Relaxed structures: Fm-3m MgO(100) on Fm-3m GeTe(100)

2 cells of MgO(100) on 1 of GeTe(100), with [010] along [011]; the film is strained by +0.4% and +0.4% in the plane and +0.0% along its normal. The learned potential PET-MAD placed the film on the substrate, for up to three pairs of terminations. DFT then relaxed up to 6 Å on each side of the interface, with the rest of the substrate held and the rest of the film rigid, and the same atoms of each slab alone.

The strained slab of Fm-3m MgO(100) alone (18 Mg and 18 O atoms), relaxed in r2SCAN+rVV10:
36
Lattice="4.2036 0 0 0 4.2036 0 0 0 30.24" pbc="T T F"
O 2.108 0.332 6.719
O 0.006 2.434 6.719
Mg 0.006 0.332 6.761
Mg 2.108 2.434 6.761
O 0.006 0.332 8.841
Mg 2.108 0.332 8.835
Mg 0.006 2.434 8.835
O 2.108 2.434 8.841
Mg 0.006 0.332 10.934
O 2.108 0.332 10.933
O 0.006 2.434 10.933
Mg 2.108 2.434 10.934
O 0.006 0.332 13.028
Mg 2.108 0.332 13.028
Mg 0.006 2.434 13.028
O 2.108 2.434 13.028
Mg 0.006 0.332 15.12
O 2.108 0.332 15.12
O 0.006 2.434 15.12
Mg 2.108 2.434 15.12
O 0.006 0.332 17.212
Mg 2.108 0.332 17.212
Mg 0.006 2.434 17.212
O 2.108 2.434 17.212
Mg 0.005 0.331 19.307
O 2.107 0.331 19.29
O 0.005 2.433 19.29
Mg 2.107 2.432 19.307
O 0.004 0.33 21.378
Mg 2.107 0.33 21.397
Mg 0.005 2.432 21.397
O 2.106 2.432 21.378
Mg 0.006 0.329 23.48
O 2.107 0.329 23.497
O 0.006 2.431 23.497
Mg 2.107 2.431 23.48
